Relaxed structures from a DFT study of N on C's site in SiC (F-43m)

They can include metastable forms and reference structures, such as a clean host or a free molecule. Learned potentials proposed many of the starting structures, and made any amorphous part.

A periodic cell (C127NSi128, charge +1), relaxed in HSE06:
256
Lattice="-8.6979 8.6979 8.6979 8.6979 -8.6979 8.6979 8.6979 8.6979 -8.6979" pbc="T T T"
Si 8.698 6.524 -6.522
Si 6.524 8.699 -6.525
C 7.61 5.436 -5.437
C 5.437 7.611 -5.438
Si 8.696 4.348 -4.35
Si 4.349 4.354 -4.35
Si 6.524 6.525 -4.349
Si 4.349 8.697 -4.35
Si 6.523 10.871 -4.349
Si 4.348 13.039 -4.349
C 3.261 3.263 -3.262
C 11.959 3.262 -3.262
C 5.436 5.437 -3.262
C 9.783 5.435 -3.262
C 3.261 7.611 -3.262
C 7.61 7.611 -3.262
C 5.436 9.785 -3.262
C 3.261 11.959 -3.262
Si 4.348 2.183 -2.175
Si 8.699 2.174 -2.175
Si 13.046 2.175 -2.174
Si 10.872 4.349 -2.175
Si 2.174 4.354 -2.174
Si 6.523 4.351 -2.175
Si 4.349 6.525 -2.174
Si 8.697 6.523 -2.175
Si 2.173 8.697 -2.174
Si 6.524 8.697 -2.174
Si 4.349 10.868 -2.174
Si 2.175 13.039 -2.175
C 7.608 1.087 -1.088
C 11.959 1.089 -1.086
C 1.089 3.26 -1.089
C 5.435 3.26 -1.088
C 9.784 3.262 -1.087
C 3.261 5.437 -1.087
C 7.61 5.436 -1.087
C 1.085 7.611 -1.086
C 5.437 7.611 -1.086
C 3.261 9.785 -1.087
C 1.088 11.962 -1.088
Si 0 0.004 -0.001
Si 4.348 0 0.008
Si 8.699 0 0
Si 13.046 0.001 0
Si 2.17 2.174 -0.001
Si 6.523 2.175 0
Si 10.871 2.176 0.001
Si -0.001 4.35 0
Si 8.697 4.349 -0.001
Si 4.348 4.351 0
Si 2.174 6.525 0
Si 6.524 6.523 0.001
Si -0.002 8.699 0.001
Si 4.349 8.697 0
Si 2.174 10.871 0
Si -0.001 13.047 0
C 3.261 -1.087 1.088
C 11.959 -1.087 1.087
C 1.089 1.086 1.085
C 5.435 1.087 1.085
C 9.784 1.088 1.087
C 14.134 1.088 1.087
C -1.088 3.262 1.087
C 3.262 3.257 1.082
C 7.61 3.262 1.087
C 11.96 3.267 1.092
C 1.086 5.436 1.087
C 5.436 5.436 1.087
C 9.786 5.438 1.089
C -1.093 7.61 1.092
C 3.261 7.611 1.087
C 7.615 7.612 1.092
C 1.086 9.786 1.087
C 5.436 9.786 1.087
C -1.088 11.96 1.087
C 3.26 11.965 1.082
C 1.088 14.135 1.085
C -1.083 16.308 1.082
Si 4.349 -2.175 2.179
Si 8.696 -2.175 2.173
Si 13.047 -2.173 2.174
Si 2.174 0.001 2.179
Si 6.523 0 2.176
Si 10.872 -0.001 2.174
Si -0.001 2.175 2.175
Si 4.348 2.174 2.176
Si 8.697 2.174 2.174
Si 13.046 2.173 2.175
Si -2.174 4.349 2.174
Si 2.174 4.348 2.173
Si 6.522 4.349 2.174
Si 10.868 4.35 2.175
Si 0.001 6.524 2.175
Si 4.348 6.523 2.174
Si 8.698 6.52 2.175
Si -2.176 8.702 2.175
Si 2.175 8.698 2.174
Si 6.522 8.698 2.175
Si 0 10.873 2.174
Si 4.349 10.874 2.173
Si -2.174 13.048 2.174
Si 2.174 13.047 2.176
C 3.261 -3.262 3.262
C 7.61 -3.262 3.261
C 11.959 -3.261 3.261
C 1.086 -1.087 3.262
C 5.436 -1.087 3.262
C 9.783 -1.087 3.26
C -1.087 1.088 3.261
C 3.261 1.088 3.262
C 7.61 1.088 3.261
C 11.959 1.087 3.261
C -3.263 3.264 3.263
C 1.086 3.262 3.261
C 5.436 3.262 3.261
C 9.786 3.264 3.263
C -1.09 5.437 3.263
C 3.261 5.435 3.26
C 7.612 5.438 3.263
C -3.276 7.607 3.276
C 1.087 7.611 3.261
C 5.435 7.611 3.261
C -1.09 9.784 3.263
C 3.261 9.787 3.26
C -3.264 11.958 3.263
C 1.086 11.96 3.261
Si 4.349 -4.349 4.35
Si 8.698 -4.347 4.349
Si 6.524 -2.175 4.35
Si 10.871 -2.173 4.348
Si -0.001 0.001 4.35
Si 8.697 -0.001 4.349
Si 2.174 2.175 4.35
Si 6.524 2.176 4.348
Si 10.871 2.17 4.348
Si 0.001 4.35 4.349
Si 4.348 4.349 4.349
Si 8.698 4.35 4.345
Si -2.167 6.524 4.349
Si 2.175 6.523 4.348
Si 6.519 6.523 4.348
Si 10.86 6.511 4.337
Si -4.337 8.711 4.337
Si 0.004 8.699 4.348
Si 4.347 8.699 4.348
Si 8.69 8.698 4.349
Si -2.176 10.872 4.345
Si 2.175 10.873 4.349
Si 6.522 10.872 4.349
Si 2.173 -2.175 4.35
Si 4.349 0.001 4.35
C 5.437 -3.263 5.436
C 9.784 -3.261 5.436
C 3.261 -1.087 5.436
C 7.61 -1.087 5.436
C 1.085 1.089 5.436
C 5.437 1.089 5.436
C 9.784 1.087 5.436
C -1.093 3.267 5.435
C 3.261 3.262 5.436
C 7.615 3.267 5.437
C 1.087 5.436 5.436
C 5.435 5.436 5.436
C -3.276 5.451 5.432
C 9.799 5.451 5.44
N -5.437 7.611 5.436
C -1.087 7.611 5.436
C 3.261 7.611 5.436
C 7.609 7.611 5.436
C -3.276 9.771 5.44
C 1.087 9.786 5.436
C 5.435 9.786 5.436
C -1.093 11.955 5.437
Si 8.698 -6.524 6.527
Si 6.524 -4.35 6.524
Si 4.349 -2.175 6.522
Si 8.697 -2.173 6.524
Si 2.173 0.001 6.522
Si 6.524 0.001 6.522
Si -0.002 2.176 6.524
Si 4.349 2.175 6.522
Si 8.698 2.173 6.523
Si -2.176 4.35 6.527
Si 2.175 4.349 6.524
Si 6.522 4.35 6.523
Si -4.337 6.511 6.536
Si 0.004 6.523 6.524
Si 4.347 6.523 6.524
Si 8.689 6.524 6.523
Si -6.536 8.711 6.536
Si -2.167 8.698 6.523
Si 2.175 8.699 6.524
Si 6.519 8.699 6.524
C 5.436 -5.436 7.611
C 3.261 -3.262 7.61
C 7.61 -3.262 7.611
C 1.086 -1.087 7.61
C 5.436 -1.087 7.61
C -1.088 1.088 7.611
C 3.261 1.088 7.61
C 7.61 1.088 7.611
C -3.264 3.264 7.609
C 1.086 3.262 7.611
C 5.436 3.262 7.611
C -1.09 5.438 7.609
C 3.261 5.435 7.612
C 7.612 5.437 7.61
C -5.441 5.451 7.596
C -7.597 7.607 7.596
C -3.276 7.615 7.596
C 1.087 7.611 7.611
C 5.435 7.611 7.611
C -5.432 9.771 7.596
Si 6.522 -6.523 8.698
Si 4.348 -4.348 8.696
Si 2.174 -2.175 8.693
Si 6.523 -2.174 8.696
Si 0 0 8.696
Si 4.349 0.001 8.693
Si -2.174 2.174 8.698
Si 2.174 2.174 8.696
Si 6.523 2.175 8.697
Si -4.346 4.35 8.697
Si 0 4.349 8.698
Si 4.349 4.348 8.699
Si -6.523 6.524 8.706
Si -2.176 6.52 8.697
Si 2.175 6.523 8.698
Si 6.522 6.524 8.697
C 5.435 -3.261 9.787
C 3.261 -1.087 9.784
C 1.088 1.087 9.787
C 5.434 1.086 9.787
C -1.088 3.262 9.785
C 3.26 3.257 9.79
C -3.264 5.438 9.783
C 1.086 5.436 9.785
C 5.436 5.436 9.785
C -1.093 7.612 9.78
Si 4.348 -2.174 10.864
Si 2.175 0 10.864
Si -0.001 2.175 10.872
Si 4.352 2.174 10.873
Si -2.174 4.349 10.873
Si 2.174 4.351 10.873
C 3.266 -3.247 11.974
C 1.101 -1.083 11.974
C -1.086 1.087 11.96
C 3.257 1.073 11.974
C -3.262 3.262 11.959
C 1.088 3.26 11.96
Si 2.175 2.183 13.047
C 1.101 1.073 14.13
C -1.083 3.257 14.133
C -1.086 1.086 16.307

A periodic cell (C127NSi128, charge +1), relaxed in DD-r2SCAN (15.3% exact exchange):
256
Lattice="-8.6886 8.6886 8.6886 8.6886 -8.6886 8.6886 8.6886 8.6886 -8.6886" pbc="T T T"
Si 8.688 6.517 -6.515
Si 6.516 8.689 -6.517
C 7.601 5.43 -5.43
C 5.431 7.602 -5.432
Si 4.344 4.349 -4.344
Si 8.686 4.343 -4.345
Si 6.516 6.517 -4.344
Si 10.859 6.516 -4.343
Si 4.344 8.687 -4.344
Si 6.515 10.859 -4.343
Si 4.342 13.025 -4.343
C 3.257 3.259 -3.258
C 11.946 3.258 -3.258
C 5.429 5.431 -3.258
C 9.772 5.429 -3.258
C 3.257 7.602 -3.258
C 7.601 7.603 -3.258
C 5.429 9.774 -3.258
C 3.257 11.946 -3.258
Si 4.342 2.18 -2.172
Si 8.689 2.172 -2.172
Si 13.031 2.173 -2.171
Si 2.17 4.349 -2.171
Si 6.515 4.346 -2.172
Si 10.859 4.344 -2.173
Si 4.344 6.518 -2.171
Si 8.687 6.516 -2.173
Si 2.17 8.687 -2.171
Si 6.516 8.688 -2.171
Si 4.344 10.856 -2.171
Si 2.172 13.025 -2.172
C 11.946 1.088 -1.084
C 1.086 3.256 -1.087
C 5.428 3.256 -1.087
C 9.773 3.258 -1.085
C 3.257 5.431 -1.085
C 7.601 5.43 -1.085
C 1.083 7.602 -1.084
C 5.431 7.603 -1.084
C 3.257 9.774 -1.085
C 1.086 11.949 -1.087
Si -0.001 0.004 0
Si 4.342 -0.001 0.008
Si 8.689 0 0
Si 13.031 0 0.001
Si 2.167 2.172 0
Si 6.515 2.172 0.001
Si 10.859 2.173 0.002
Si -0.002 4.345 0.001
Si 4.343 4.346 0
Si 8.687 4.344 0
Si 2.171 6.517 0.001
Si 6.516 6.516 0.002
Si 10.859 6.516 -0.004
Si -0.002 8.689 0.002
Si 4.343 8.688 0.001
Si 2.171 10.859 0
Si -0.001 13.033 0.001
C 3.257 -1.086 1.087
C 11.946 -1.086 1.087
C 1.086 1.085 1.085
C 5.428 1.085 1.084
C 9.773 1.087 1.087
C 14.118 1.087 1.087
C -1.087 3.258 1.087
C 3.258 3.253 1.082
C 7.601 3.258 1.086
C 11.946 3.263 1.091
C 1.084 5.43 1.086
C 5.43 5.43 1.087
C 9.775 5.432 1.089
C -1.092 7.602 1.091
C 3.257 7.603 1.087
C 7.606 7.603 1.091
C 1.084 9.775 1.087
C 5.43 9.775 1.086
C -1.087 11.947 1.086
C 3.256 11.952 1.082
C 1.086 14.12 1.084
C -1.082 16.29 1.082
Si 4.344 -2.173 2.177
Si 8.686 -2.173 2.171
Si 13.032 -2.171 2.172
Si 2.17 0.001 2.177
Si 6.515 0 2.174
Si 10.859 -0.001 2.172
Si -0.002 2.173 2.173
Si 4.343 2.172 2.174
Si 8.687 2.171 2.172
Si 13.031 2.171 2.173
Si -2.173 4.344 2.172
Si 2.17 4.343 2.171
Si 6.514 4.344 2.172
Si 10.856 4.345 2.173
Si 0 6.517 2.173
Si 4.342 6.516 2.172
Si 8.688 6.513 2.173
Si -2.174 8.692 2.173
Si 2.172 8.689 2.172
Si 6.514 8.688 2.173
Si 0 10.861 2.172
Si 4.344 10.862 2.171
Si -2.173 13.034 2.172
Si 2.171 13.033 2.174
C 3.257 -3.258 3.259
C 7.601 -3.259 3.258
C 11.946 -3.258 3.258
C 1.085 -1.086 3.259
C 5.43 -1.086 3.259
C 9.772 -1.086 3.257
C -1.087 1.087 3.258
C 3.257 1.086 3.259
C 7.601 1.087 3.258
C 11.946 1.086 3.258
C -3.26 3.26 3.26
C 1.084 3.258 3.258
C 5.43 3.258 3.258
C 9.775 3.26 3.26
C -1.089 5.431 3.26
C 3.257 5.429 3.257
C 7.603 5.432 3.26
C -3.274 7.599 3.273
C 1.085 7.602 3.258
C 5.429 7.603 3.258
C -1.089 9.773 3.26
C 3.257 9.776 3.257
C -3.261 11.945 3.26
C 1.084 11.947 3.258
Si 4.344 -4.345 4.346
Si 8.688 -4.343 4.345
Si 6.516 -2.172 4.346
Si 10.859 -2.171 4.344
Si -0.002 0 4.346
Si 4.344 0.001 4.346
Si 8.687 -0.001 4.344
Si 2.171 2.173 4.346
Si 6.516 2.173 4.344
Si 10.859 2.168 4.344
Si 0 4.345 4.345
Si 4.342 4.344 4.344
Si 8.688 4.345 4.341
Si -2.166 6.517 4.345
Si 2.172 6.516 4.344
Si 6.511 6.516 4.344
Si 10.847 6.503 4.332
Si -4.333 8.701 4.332
Si 0.003 8.689 4.344
Si 4.342 8.689 4.344
Si 8.68 8.688 4.345
Si -2.174 10.86 4.341
Si 2.172 10.861 4.344
Si 6.514 10.86 4.345
C 5.431 -3.26 5.431
C 9.773 -3.258 5.431
C 3.257 -1.086 5.431
C 7.601 -1.086 5.431
C 1.083 1.088 5.431
C 5.431 1.088 5.431
C 9.773 1.086 5.431
C -1.092 3.263 5.43
C 3.257 3.258 5.431
C 7.606 3.263 5.432
C -3.274 5.445 5.427
C 1.085 5.43 5.431
C 5.429 5.43 5.431
C 9.788 5.445 5.435
N -5.432 7.602 5.431
C -1.086 7.602 5.431
C 3.257 7.602 5.431
C 7.6 7.603 5.431
C -3.274 9.76 5.435
C 1.085 9.775 5.431
C 5.429 9.775 5.431
C -1.092 11.942 5.432
Si 8.688 -6.517 6.521
Si 6.516 -4.345 6.518
Si 4.344 -2.173 6.516
Si 8.687 -2.171 6.517
Si 2.17 0.001 6.516
Si 6.516 0 6.516
Si -0.002 2.173 6.517
Si 4.343 2.173 6.516
Si 8.688 2.171 6.517
Si -2.174 4.345 6.521
Si 2.172 4.344 6.517
Si 6.514 4.345 6.517
Si -4.332 6.503 6.53
Si 0.003 6.516 6.517
Si 4.342 6.516 6.518
Si 8.68 6.517 6.516
Si -6.531 8.701 6.53
Si -2.166 8.688 6.516
Si 2.172 8.689 6.518
Si 6.511 8.689 6.517
C 5.43 -5.43 7.604
C 3.257 -3.258 7.603
C 7.601 -3.259 7.604
C 1.085 -1.086 7.603
C 5.429 -1.086 7.603
C -1.087 1.087 7.603
C 3.257 1.086 7.603
C 7.601 1.087 7.604
C -3.261 3.26 7.601
C 1.084 3.258 7.603
C 5.43 3.258 7.604
C -5.435 5.445 7.589
C -1.089 5.432 7.601
C 3.257 5.429 7.605
C 7.603 5.431 7.602
C -7.589 7.599 7.589
C -3.274 7.606 7.589
C 1.085 7.602 7.603
C 5.429 7.602 7.603
C -5.428 9.76 7.589
C -1.089 9.773 7.602
Si 6.514 -6.516 8.69
Si 4.343 -4.344 8.688
Si 6.515 -2.172 8.688
Si -0.001 0 8.688
Si 4.344 0.001 8.685
Si -2.173 2.171 8.69
Si 2.171 2.172 8.688
Si 6.516 2.173 8.688
Si -4.342 4.345 8.689
Si 0 4.344 8.69
Si 4.344 4.343 8.69
Si -6.517 6.517 8.697
Si -2.174 6.513 8.689
Si 2.172 6.516 8.69
Si 6.514 6.517 8.689
C 5.428 -3.257 9.777
C 3.257 -1.086 9.774
C 1.086 1.085 9.777
C 5.428 1.084 9.777
C -1.087 3.258 9.775
C 3.256 3.253 9.78
C -3.261 5.432 9.773
C 1.084 5.43 9.775
C 5.43 5.43 9.775
C -1.092 7.603 9.77
Si 4.342 -2.171 10.853
Si 2.172 -0.001 10.853
Si -0.001 2.172 10.861
Si 4.347 2.172 10.862
Si -2.173 4.344 10.862
Si 2.171 4.345 10.862
C -1.085 1.085 11.948
C -3.259 3.258 11.947
C 1.086 3.256 11.948
C 3.261 -3.244 11.962
C 1.099 -1.082 11.962
C 3.253 1.072 11.962
Si 2.172 2.18 13.034
C 1.099 1.072 14.115
C -1.082 3.253 14.119
C -1.085 1.084 16.29

A periodic cell (C127NSi128, charge +1), relaxed in r2SCAN:
256
Lattice="-8.7133 8.7133 8.7133 8.7133 -8.7133 8.7133 8.7133 8.7133 -8.7133" pbc="T T T"
Si 8.713 6.535 -6.533
Si 6.535 8.714 -6.536
C 7.623 5.445 -5.446
C 5.446 7.624 -5.447
Si 4.356 4.361 -4.357
Si 8.711 4.356 -4.357
Si 6.534 6.536 -4.357
Si 10.89 6.534 -4.355
Si 4.356 8.712 -4.357
Si 6.533 10.89 -4.356
Si 4.355 13.062 -4.355
C 3.266 3.268 -3.267
C 11.98 3.268 -3.267
C 5.445 5.446 -3.267
C 9.8 5.444 -3.267
C 3.266 7.624 -3.267
C 7.623 7.624 -3.267
C 5.445 9.802 -3.267
C 3.266 11.98 -3.267
Si 4.355 2.186 -2.179
Si 8.713 2.178 -2.178
Si 13.068 2.179 -2.177
Si 2.177 4.361 -2.177
Si 6.533 4.358 -2.178
Si 10.89 4.356 -2.179
Si 4.356 6.536 -2.177
Si 8.712 6.535 -2.179
Si 2.177 8.712 -2.177
Si 6.534 8.712 -2.177
Si 4.356 10.887 -2.177
Si 2.178 13.062 -2.179
C 11.98 1.091 -1.087
C 1.089 3.266 -1.09
C 5.443 3.265 -1.09
C 9.801 3.268 -1.088
C 3.266 5.446 -1.088
C 7.623 5.445 -1.088
C 1.086 7.624 -1.087
C 5.446 7.624 -1.087
C 3.266 9.802 -1.088
C 1.089 11.983 -1.09
Si -0.001 0.004 0
Si 4.355 -0.001 0.008
Si 8.713 0 0
Si 13.068 0 0.001
Si 2.173 2.178 0
Si 6.534 2.178 0.001
Si 10.89 2.179 0.002
Si -0.002 4.358 0.001
Si 4.355 4.358 0
Si 8.711 4.356 -0.001
Si 2.177 6.536 0.001
Si 6.535 6.534 0.002
Si 10.89 6.534 -0.004
Si -0.002 8.714 0.002
Si 4.356 8.712 0.001
Si 2.178 10.89 0
Si -0.001 13.07 0.001
C 3.266 -1.089 1.091
C 11.98 -1.089 1.09
C 1.089 1.088 1.088
C 5.443 1.088 1.088
C 9.801 1.09 1.09
C 14.158 1.09 1.09
C -1.091 3.268 1.09
C 3.267 3.263 1.085
C 7.623 3.267 1.089
C 11.98 3.272 1.094
C 1.087 5.445 1.09
C 5.445 5.445 1.09
C 9.803 5.447 1.091
C -1.095 7.623 1.094
C 3.266 7.624 1.09
C 7.628 7.625 1.094
C 1.087 9.803 1.09
C 5.445 9.803 1.09
C -1.09 11.981 1.089
C 3.266 11.986 1.085
C 1.089 14.16 1.088
C -1.086 16.337 1.085
Si 4.356 -2.179 2.183
Si 8.711 -2.179 2.178
Si 13.069 -2.177 2.178
Si 2.177 0.001 2.183
Si 6.533 0 2.18
Si 10.89 -0.001 2.178
Si -0.002 2.179 2.18
Si 4.355 2.178 2.18
Si 8.711 2.177 2.178
Si 13.068 2.177 2.179
Si -2.179 4.357 2.179
Si 2.176 4.356 2.178
Si 6.533 4.356 2.178
Si 10.886 4.357 2.179
Si 0 6.535 2.179
Si 4.355 6.535 2.178
Si 8.712 6.531 2.179
Si -2.18 8.717 2.179
Si 2.178 8.714 2.178
Si 6.533 8.713 2.179
Si 0 10.892 2.178
Si 4.356 10.893 2.178
Si -2.179 13.071 2.178
Si 2.178 13.071 2.18
C 3.266 -3.268 3.268
C 7.623 -3.268 3.267
C 11.98 -3.267 3.268
C 1.088 -1.089 3.268
C 5.445 -1.089 3.268
C 9.8 -1.089 3.266
C -1.09 1.09 3.267
C 3.266 1.089 3.268
C 7.623 1.09 3.267
C 11.98 1.089 3.268
C -3.27 3.27 3.269
C 1.087 3.267 3.267
C 5.445 3.268 3.267
C 9.803 3.269 3.269
C -1.092 5.447 3.269
C 3.266 5.444 3.266
C 7.625 5.447 3.269
C -3.283 7.62 3.282
C 1.088 7.624 3.268
C 5.444 7.624 3.268
C -1.092 9.801 3.269
C 3.266 9.804 3.266
C -3.27 11.979 3.269
C 1.087 11.981 3.267
Si 10.877 6.521 4.343
Si -4.344 8.727 4.343
Si 4.356 -4.357 4.358
Si 8.713 -4.355 4.358
Si 6.534 -2.179 4.358
Si 10.89 -2.177 4.357
Si -0.002 0 4.358
Si 4.356 0.001 4.358
Si 8.712 -0.001 4.357
Si 2.177 2.179 4.358
Si 6.535 2.179 4.356
Si 10.89 2.174 4.357
Si 0 4.357 4.358
Si 4.355 4.356 4.357
Si 8.712 4.357 4.353
Si -2.172 6.536 4.358
Si 2.178 6.534 4.357
Si 6.529 6.534 4.357
Si 0.003 8.714 4.357
Si 4.354 8.714 4.357
Si 8.704 8.713 4.358
Si -2.18 10.892 4.353
Si 2.178 10.892 4.357
Si 6.533 10.891 4.358
C 5.446 -3.269 5.446
C 9.801 -3.267 5.446
C 3.266 -1.089 5.446
C 7.623 -1.089 5.446
C 1.086 1.091 5.446
C 5.446 1.091 5.446
C 9.801 1.089 5.446
C -1.095 3.272 5.446
C 3.266 3.268 5.446
C 7.628 3.272 5.447
C 1.088 5.446 5.446
C 5.444 5.446 5.446
C -3.283 5.46 5.442
N -5.447 7.624 5.446
C -1.089 7.624 5.446
C 3.266 7.624 5.446
C 7.622 7.624 5.446
C 1.088 9.803 5.446
C 5.444 9.803 5.446
C -1.095 11.976 5.447
C 9.815 5.46 5.45
C -3.283 9.788 5.45
Si 8.712 -6.535 6.539
Si 6.535 -4.358 6.536
Si 4.356 -2.179 6.534
Si 8.712 -2.177 6.536
Si 2.177 0.001 6.534
Si 6.534 0 6.535
Si -0.002 2.179 6.536
Si 4.356 2.179 6.535
Si 8.713 2.177 6.535
Si -2.18 4.357 6.539
Si 2.178 4.356 6.536
Si 6.533 4.357 6.535
Si -4.344 6.521 6.549
Si 0.003 6.534 6.536
Si 4.354 6.534 6.536
Si 8.704 6.536 6.535
Si -6.55 8.727 6.549
Si -2.172 8.713 6.535
Si 2.178 8.714 6.536
Si 6.529 8.714 6.536
C 5.445 -5.446 7.625
C 3.266 -3.268 7.624
C 7.623 -3.268 7.625
C 1.088 -1.089 7.624
C 5.445 -1.089 7.624
C -1.09 1.09 7.625
C 3.266 1.089 7.624
C 7.623 1.09 7.625
C -3.27 3.269 7.623
C 1.087 3.268 7.625
C 5.445 3.267 7.625
C -1.092 5.447 7.623
C 3.266 5.444 7.626
C 7.625 5.447 7.623
C -5.451 5.46 7.611
C -7.611 7.62 7.611
C -3.283 7.628 7.611
C 1.088 7.624 7.625
C 5.444 7.624 7.625
C -5.443 9.788 7.611
C -1.092 9.801 7.623
Si 6.533 -6.534 8.715
Si 4.355 -4.356 8.713
Si 6.533 -2.178 8.713
Si -0.001 0 8.713
Si 4.356 0.001 8.709
Si -2.179 2.177 8.715
Si 2.178 2.178 8.713
Si 6.535 2.179 8.713
Si -4.354 4.357 8.714
Si 0 4.356 8.715
Si 4.356 4.356 8.715
Si -6.535 6.536 8.721
Si -2.18 6.531 8.714
Si 2.178 6.535 8.714
Si 6.533 6.535 8.713
C 5.443 -3.266 9.805
C 3.266 -1.089 9.802
C 1.089 1.088 9.805
C 5.443 1.088 9.805
C -1.09 3.267 9.803
C 3.266 3.263 9.808
C -3.27 5.447 9.801
C 1.087 5.445 9.803
C 5.445 5.445 9.803
C -1.095 7.625 9.798
Si 4.355 -2.178 10.884
Si 2.178 -0.001 10.884
Si -0.001 2.178 10.892
Si 4.359 2.178 10.892
Si -2.179 4.356 10.893
Si 2.178 4.358 10.893
C 3.27 -3.253 11.995
C 1.102 -1.085 11.995
C -1.088 1.088 11.983
C 3.262 1.075 11.995
C -3.268 3.268 11.981
C 1.089 3.265 11.982
Si 2.178 2.186 13.071
C 1.102 1.075 14.156
C -1.086 3.263 14.159
C -1.089 1.088 16.337
